Relaxed crystal structures

AgBiTi2O6 (R3), relaxed in HSE06:
{"group": "R3", "cell": {"a": 5.484, "c": 13.76}, "sites": [["Bi", "3a", 0, 0, 0.283], ["Ag", "3a", 0, 0, 0.7593], ["Ti", "3a", 0, 0, 0.0041], ["Ti", "3a", 0, 0, 0.5126], ["O", "9b", 0.122, 0.3444, 0.0682], ["O", "9b", 0.6682, 0.8892, 0.5764]]}

Bi2MoO6 (Aea2), relaxed in HSE06:
{"group": "Aea2", "cell": {"a": 5.584, "b": 16.408, "c": 5.631}, "sites": [["Bi", "8b", 0.0309, 0.1737, 0], ["Mo", "4a", 0, 0, 0.4563], ["O", "8b", 0.0948, 0.102, 0.3608], ["O", "8b", 0.2251, 0.2478, 0.7015], ["O", "8b", 0.2309, 0.4726, 0.1481]]}

PbBiO2I (Cmcm), relaxed in HSE06:
{"group": "Cmcm", "cell": {"a": 5.799, "b": 13.798, "c": 5.71}, "sites": [["Bi", "4c", 0, 0.0769, 0.25], ["Pb", "4c", 0, 0.4068, 0.25], ["I", "4c", 0, 0.7452, 0.25], ["O", "8e", 0.2325, 0, 0]]}

Bi4Au2O9 (P-421c), relaxed in HSE06:
{"group": "P-42_1c", "cell": {"a": 8.686, "c": 6.257}, "sites": [["Bi", "8e", 0.1695, 0.851, 0.1996], ["Au", "4d", 0, 0.5, 0.9291], ["O", "8e", 0.2883, 0.0842, 0.0902], ["O", "8e", 0.3932, 0.7979, 0.0669], ["O", "2a", 0, 0, 0]]}

BiSbO2S (Cmc21), relaxed in r2SCAN:
{"group": "Cmc2_1", "cell": {"a": 5.407, "b": 11.935, "c": 5.402}, "sites": [["Sb", "4a", 0, 0.0827, 0.28], ["Bi", "4a", 0, 0.3661, 0.3191], ["S", "4a", 0, 0.7455, 0.2581], ["O", "8b", 0.2354, 0.0068, 0.0163]]}

Bi4Ti3O12 (Aea2), relaxed in HSE06:
{"group": "B2eb", "cell": {"a": 5.495, "b": 5.419, "c": 33.068}, "sites": [["Bi", "8b", 0, 1.0006, 0.0659], ["Bi", "8b", -0.0387, 0.0253, 0.2115], ["Ti", "4a", 0.0502, 0, 0.5], ["Ti", "8b", 0.0536, 1.0018, 0.3734], ["O", "8b", 0.3403, 0.2551, 0.0086], ["O", "8b", 0.2493, 0.2329, 0.2494], ["O", "8b", 0.103, 0.0658, 0.442], ["O", "8b", 0.0656, 0.9407, 0.3214], ["O", "8b", 0.3087, 0.2313, 0.1092], ["O", "8b", 0.3609, 0.2886, 0.8778]]}

LaBiO2S (Cmcm), relaxed in HSE06:
{"group": "Cmcm", "cell": {"a": 5.505, "b": 12.155, "c": 5.488}, "sites": [["La", "4c", 0, 0.1178, 0.25], ["Bi", "4c", 0, 0.4075, 0.25], ["O", "8e", 0.2567, 0, 0], ["S", "4c", 0, 0.7524, 0.25]]}

LaBiO2Se (Cmcm), relaxed in HSE06:
{"group": "Cmcm", "cell": {"a": 5.588, "b": 12.407, "c": 5.573}, "sites": [["La", "4c", 0, 0.1109, 0.25], ["Bi", "4c", 0, 0.4091, 0.25], ["O", "8e", 0.2575, 0, 0], ["Se", "4c", 0, 0.7529, 0.25]]}

LaBiO2Se (Cmcm), relaxed in r2SCAN:
{"group": "Cmcm", "cell": {"a": 5.61, "b": 12.415, "c": 5.596}, "sites": [["La", "4c", 0, 0.1115, 0.25], ["Bi", "4c", 0, 0.4089, 0.25], ["O", "8e", 0.2568, 0, 0], ["Se", "4c", 0, 0.753, 0.25]]}

YBiO2Se (Cmcm), relaxed in r2SCAN:
{"group": "Cmcm", "cell": {"a": 5.462, "b": 12.08, "c": 5.454}, "sites": [["Y", "4c", 0, 0.0983, 0.25], ["Bi", "4c", 0, 0.4009, 0.25], ["O", "8e", 0.2483, 0, 0], ["Se", "4c", 0, 0.751, 0.25]]}

La2BiSbO4Se2 (Amm2), relaxed in r2SCAN:
{"group": "Amm2", "cell": {"a": 5.545, "b": 5.583, "c": 12.269}, "sites": [["La", "2a", 0, 0, 0.113], ["Bi", "2a", 0, 0, 0.4067], ["Se", "2a", 0, 0, 0.7597], ["La", "2b", 0.5, 0, 0.8775], ["Sb", "2b", 0.5, 0, 0.5801], ["Se", "2b", 0.5, 0, 0.252], ["O", "8f", 0.2569, 0.2628, 0.0023]]}

LaBiO2Se (I41/amd), relaxed in HSE06:
{"group": "I4_1/amd", "origin": 2, "cell": {"a": 5.58, "c": 24.808}, "sites": [["Bi", "8e", 0, 0.25, 0.0453], ["La", "8e", 0, 0.25, 0.5557], ["O", "16f", 0.2433, 0, 0], ["Se", "4a", 0, 0.75, 0.125], ["Se", "4b", 0, 0.25, 0.375]]}

La5Bi3O8Se4 (Amm2), relaxed in HSE06:
{"group": "Amm2", "cell": {"a": 11.196, "b": 5.609, "c": 12.534}, "sites": [["La", "2a", 0, 0, 0.0901], ["La", "2a", 0, 0, 0.3895], ["Se", "2a", 0, 0, 0.7494], ["La", "2b", 0.5, 0, 0.109], ["Bi", "2b", 0.5, 0, 0.4093], ["Se", "2b", 0.5, 0, 0.749], ["La", "4c", 0.2554, 0, 0.8856], ["Bi", "4c", 0.2468, 0, 0.5835], ["Se", "4c", 0.2446, 0, 0.2443], ["O", "8f", 0.1292, 0.2532, -0.0082], ["O", "8f", 0.3767, 0.258, -0.0018]]}

La9Bi7O16Se8 (Amm2), relaxed in HSE06:
{"group": "Amm2", "cell": {"a": 22.343, "b": 5.597, "c": 12.481}, "sites": [["La", "2a", 0, 0, 0.094], ["La", "2a", 0, 0, 0.3931], ["Se", "2a", 0, 0, 0.7528], ["La", "4c", 0.1283, 0, 0.8892], ["Bi", "4c", 0.124, 0, 0.5874], ["Se", "4c", 0.1227, 0, 0.2481], ["La", "4c", 0.2502, 0, 0.1135], ["Bi", "4c", 0.2516, 0, 0.4127], ["Se", "4c", 0.2513, 0, 0.7544], ["La", "4c", 0.3756, 0, 0.8928], ["Bi", "4c", 0.3754, 0, 0.5942], ["Se", "4c", 0.3754, 0, 0.2502], ["La", "2b", 0.5, 0, 0.114], ["Bi", "2b", 0.5, 0, 0.4129], ["Se", "2b", 0.5, 0, 0.7561], ["O", "8f", 0.0649, 0.2532, -0.0045], ["O", "8f", 0.1891, 0.2579, 0.0021], ["O", "8f", 0.3132, 0.2574, 0.0032], ["O", "8f", 0.4378, 0.2574, 0.0034]]}

La13Bi11O24Se12 (Amm2), relaxed in HSE06:
{"group": "Amm2", "cell": {"a": 33.512, "b": 5.592, "c": 12.447}, "sites": [["La", "2a", 0, 0, 0.094], ["La", "2a", 0, 0, 0.3929], ["Se", "2a", 0, 0, 0.7522], ["La", "4c", 0.0857, 0, 0.8888], ["Bi", "4c", 0.0828, 0, 0.5873], ["Se", "4c", 0.082, 0, 0.2479], ["La", "4c", 0.1671, 0, 0.1133], ["Bi", "4c", 0.1679, 0, 0.4122], ["Se", "4c", 0.1678, 0, 0.7539], ["La", "4c", 0.2507, 0, 0.8922], ["Bi", "4c", 0.2507, 0, 0.5939], ["Se", "4c", 0.2506, 0, 0.2499], ["La", "4c", 0.3338, 0, 0.1137], ["Bi", "4c", 0.3338, 0, 0.4122], ["Se", "4c", 0.3337, 0, 0.7555], ["La", "4c", 0.4169, 0, 0.8921], ["Bi", "4c", 0.4169, 0, 0.5936], ["Se", "4c", 0.4169, 0, 0.2502], ["La", "2b", 0.5, 0, 0.1136], ["Bi", "2b", 0.5, 0, 0.4121], ["Se", "2b", 0.5, 0, 0.7556], ["O", "8f", 0.0433, 0.2532, -0.0046], ["O", "8f", 0.1263, 0.2579, 0.0017], ["O", "8f", 0.2091, 0.2574, 0.0028], ["O", "8f", 0.2922, 0.2574, 0.0029], ["O", "8f", 0.3753, 0.2575, 0.0028], ["O", "8f", 0.4584, 0.2575, 0.0029]]}

La13Bi11O24Se12 (Amm2), relaxed in HSE06:
{"group": "Amm2", "cell": {"a": 11.164, "b": 16.786, "c": 12.452}, "sites": [["La", "2a", 0, 0, 0.1], ["La", "2a", 0, 0, 0.4002], ["Se", "2a", 0, 0, 0.7521], ["La", "4d", 0, 0.3342, 0.1086], ["Bi", "4d", 0, 0.3322, 0.407], ["Se", "4d", 0, 0.3368, 0.7547], ["La", "2b", 0.5, 0, 0.1118], ["Bi", "2b", 0.5, 0, 0.4114], ["Se", "2b", 0.5, 0, 0.7549], ["La", "4e", 0.5, 0.3335, 0.1127], ["Bi", "4e", 0.5, 0.3338, 0.4111], ["Se", "4e", 0.5, 0.3341, 0.7532], ["La", "4c", 0.2519, 0, 0.8873], ["Bi", "4c", 0.2485, 0, 0.5901], ["Se", "4c", 0.244, 0, 0.2487], ["La", "8f", 0.252, 0.3327, 0.8913], ["Bi", "8f", 0.2493, 0.3336, 0.5908], ["Se", "8f", 0.2506, 0.3322, 0.2484], ["O", "8f", 0.1257, 0.0861, -0.0035], ["O", "8f", 0.1247, 0.2467, -0.0001], ["O", "8f", 0.1288, 0.4165, 0.0015], ["O", "8f", 0.3751, 0.0854, 0.0013], ["O", "8f", 0.3753, 0.247, 0.0022], ["O", "8f", 0.3763, 0.4193, 0.0012]]}
